Relaxed structures from a DFT study of (CH3)3CN adsorbed on Mo(110)

They can include metastable forms and reference structures, such as a clean host or a free molecule. Learned potentials proposed many of the starting structures, and made any amorphous part.

A slab (C4H9Mo64N), relaxed in rev-vdW-DF2 with the first 32 atoms held:
78
Lattice="10.9074 0 0 -3.6358 10.2836 0 0 0 25" pbc="T T F"
Mo 0 0 6
Mo 2.727 0 6
Mo 5.454 0 6
Mo 8.181 0 6
Mo -0.909 2.571 6
Mo 1.818 2.571 6
Mo 4.545 2.571 6
Mo 7.272 2.571 6
Mo -1.818 5.142 6
Mo 0.909 5.142 6
Mo 3.636 5.142 6
Mo 6.363 5.142 6
Mo -2.727 7.713 6
Mo 0 7.713 6
Mo 2.727 7.713 6
Mo 5.454 7.713 6
Mo 0.909 1.285 8.226
Mo 3.636 1.285 8.226
Mo 6.363 1.285 8.226
Mo 9.089 1.285 8.226
Mo 0 3.856 8.226
Mo 2.727 3.856 8.226
Mo 5.454 3.856 8.226
Mo 8.181 3.856 8.226
Mo -0.909 6.427 8.226
Mo 1.818 6.427 8.226
Mo 4.545 6.427 8.226
Mo 7.272 6.427 8.226
Mo -1.818 8.998 8.226
Mo 0.909 8.998 8.226
Mo 3.636 8.998 8.226
Mo 6.363 8.998 8.226
Mo 1.814 2.546 10.429
Mo 5.476 7.725 10.43
Mo 0.001 -0.001 10.463
Mo 5.453 -0.001 10.46
Mo 8.181 0.002 10.464
Mo 4.536 2.572 10.475
Mo 7.267 2.575 10.459
Mo 9.997 2.57 10.465
Mo -1.817 5.143 10.46
Mo 0.915 5.133 10.475
Mo 3.632 5.145 10.482
Mo 6.359 5.15 10.476
Mo -2.723 7.713 10.46
Mo 0 7.713 10.456
Mo 2.737 7.71 10.475
Mo -0.908 10.28 10.46
Mo 0.932 1.297 12.595
Mo 3.629 1.315 12.603
Mo 6.354 1.284 12.609
Mo 9.097 1.281 12.592
Mo 0.004 3.847 12.585
Mo 5.547 3.793 12.625
Mo 8.18 3.866 12.61
Mo -0.902 6.424 12.599
Mo 7.242 6.425 12.605
Mo -1.81 8.993 12.599
Mo 0.915 8.993 12.6
Mo 3.644 8.999 12.584
Mo 6.361 8.972 12.594
Mo 2.733 3.862 12.659
Mo 4.544 6.419 12.66
Mo 1.771 6.462 12.651
N 3.175 5.464 13.934
H 5.324 4.74 15.406
C 3.252 5.421 15.429
H 4.118 3.418 15.5
H 1.648 3.952 15.612
H 4.549 7.173 15.571
H 1.098 5.646 15.695
H 2.806 7.544 15.661
C 4.354 4.438 15.843
C 1.903 4.956 15.991
C 3.58 6.821 15.962
H 4.471 4.416 16.937
H 1.942 4.914 17.09
H 3.637 6.807 17.061

A slab (C4H9Mo64N), relaxed in rev-vdW-DF2 with the first 32 atoms held:
78
Lattice="10.9074 0 0 -3.6358 10.2836 0 0 0 25" pbc="T T F"
Mo 0 0 6
Mo 2.727 0 6
Mo 5.454 0 6
Mo 8.181 0 6
Mo -0.909 2.571 6
Mo 1.818 2.571 6
Mo 4.545 2.571 6
Mo 7.272 2.571 6
Mo -1.818 5.142 6
Mo 0.909 5.142 6
Mo 3.636 5.142 6
Mo 6.363 5.142 6
Mo -2.727 7.713 6
Mo 0 7.713 6
Mo 2.727 7.713 6
Mo 5.454 7.713 6
Mo 0.909 1.285 8.226
Mo 3.636 1.285 8.226
Mo 6.363 1.285 8.226
Mo 9.089 1.285 8.226
Mo 0 3.856 8.226
Mo 2.727 3.856 8.226
Mo 5.454 3.856 8.226
Mo 8.181 3.856 8.226
Mo -0.909 6.427 8.226
Mo 1.818 6.427 8.226
Mo 4.545 6.427 8.226
Mo 7.272 6.427 8.226
Mo -1.818 8.998 8.226
Mo 0.909 8.998 8.226
Mo 3.636 8.998 8.226
Mo 6.363 8.998 8.226
Mo 1.84 2.583 10.43
Mo 5.45 7.687 10.428
Mo 2.723 0.008 10.476
Mo 5.455 0.001 10.461
Mo 10.904 0.003 10.482
Mo -0.899 2.569 10.475
Mo 4.549 2.572 10.46
Mo 7.272 2.571 10.456
Mo -1.818 5.141 10.46
Mo 0.91 5.144 10.464
Mo 3.636 5.141 10.463
Mo 6.363 5.138 10.46
Mo -0.005 7.717 10.459
Mo 2.725 7.712 10.465
Mo 8.172 7.713 10.475
Mo 4.551 10.274 10.474
Mo 3.607 1.283 12.605
Mo 6.37 1.282 12.599
Mo 2.725 3.831 12.593
Mo 0.009 3.858 12.584
Mo 5.462 3.851 12.599
Mo 8.187 3.852 12.6
Mo -0.918 6.426 12.609
Mo 1.825 6.423 12.592
Mo 4.568 6.438 12.595
Mo 7.265 6.457 12.603
Mo -1.725 8.934 12.625
Mo 0.909 9.008 12.61
Mo 3.64 8.989 12.585
Mo 0.909 1.278 12.66
Mo 9.043 1.321 12.651
Mo 6.368 9.003 12.658
N 10.448 0.321 13.933
C 10.527 0.277 15.428
H -1.962 9.825 15.393
H 7.706 8.534 15.503
H 0.961 1.997 15.564
H 5.252 9.132 15.615
H 8.379 0.555 15.697
H -0.773 2.412 15.66
C -2.937 9.55 15.838
C -0.016 1.67 15.959
C 5.532 10.129 15.992
H -2.812 9.532 16.932
H 0.044 1.655 17.058
H 5.571 10.088 17.091

A slab (C4H9Mo64N), relaxed in rev-vdW-DF2 with the first 32 atoms held:
78
Lattice="10.9074 0 0 -3.6358 10.2836 0 0 0 25" pbc="T T F"
Mo 0 0 6
Mo 2.727 0 6
Mo 5.454 0 6
Mo 8.181 0 6
Mo -0.909 2.571 6
Mo 1.818 2.571 6
Mo 4.545 2.571 6
Mo 7.272 2.571 6
Mo -1.818 5.142 6
Mo 0.909 5.142 6
Mo 3.636 5.142 6
Mo 6.363 5.142 6
Mo -2.727 7.713 6
Mo 0 7.713 6
Mo 2.727 7.713 6
Mo 5.454 7.713 6
Mo 0.909 1.285 8.226
Mo 3.636 1.285 8.226
Mo 6.363 1.285 8.226
Mo 9.089 1.285 8.226
Mo 0 3.856 8.226
Mo 2.727 3.856 8.226
Mo 5.454 3.856 8.226
Mo 8.181 3.856 8.226
Mo -0.909 6.427 8.226
Mo 1.818 6.427 8.226
Mo 4.545 6.427 8.226
Mo 7.272 6.427 8.226
Mo -1.818 8.998 8.226
Mo 0.909 8.998 8.226
Mo 3.636 8.998 8.226
Mo 6.363 8.998 8.226
Mo 1.795 2.558 10.428
Mo 5.458 7.738 10.43
Mo -0.001 0 10.463
Mo 5.454 0.001 10.461
Mo 8.18 0.004 10.459
Mo 4.534 2.574 10.475
Mo 7.271 2.572 10.456
Mo 9.995 2.571 10.46
Mo -1.819 5.141 10.46
Mo 0.912 5.134 10.475
Mo 3.64 5.14 10.482
Mo 6.357 5.151 10.475
Mo -2.725 7.714 10.464
Mo 0.005 7.71 10.459
Mo 2.735 7.712 10.476
Mo -0.909 10.282 10.465
Mo 0.912 1.311 12.595
Mo 3.625 1.287 12.586
Mo 6.357 1.292 12.599
Mo 9.082 1.291 12.599
Mo 0.029 3.86 12.602
Mo 8.173 3.861 12.601
Mo -0.907 6.419 12.609
Mo 7.271 6.436 12.584
Mo 1.727 6.494 12.626
Mo -1.825 9.004 12.592
Mo 0.918 9.001 12.61
Mo 3.643 8.971 12.605
Mo 6.339 8.989 12.593
Mo 5.502 3.826 12.652
Mo 2.73 3.862 12.658
Mo 4.538 6.427 12.66
N 4.087 4.819 13.932
C 4.017 4.886 15.427
H 2.548 6.497 15.375
H 1.833 4.858 15.514
H 3.327 2.824 15.628
H 5.088 6.787 15.553
H 5.099 3.01 15.706
H 6.139 5.347 15.653
C 2.671 5.498 15.835
C 4.141 3.468 16
C 5.163 5.761 15.951
H 2.612 5.624 16.927
H 4.091 3.496 17.099
H 5.128 5.816 17.05
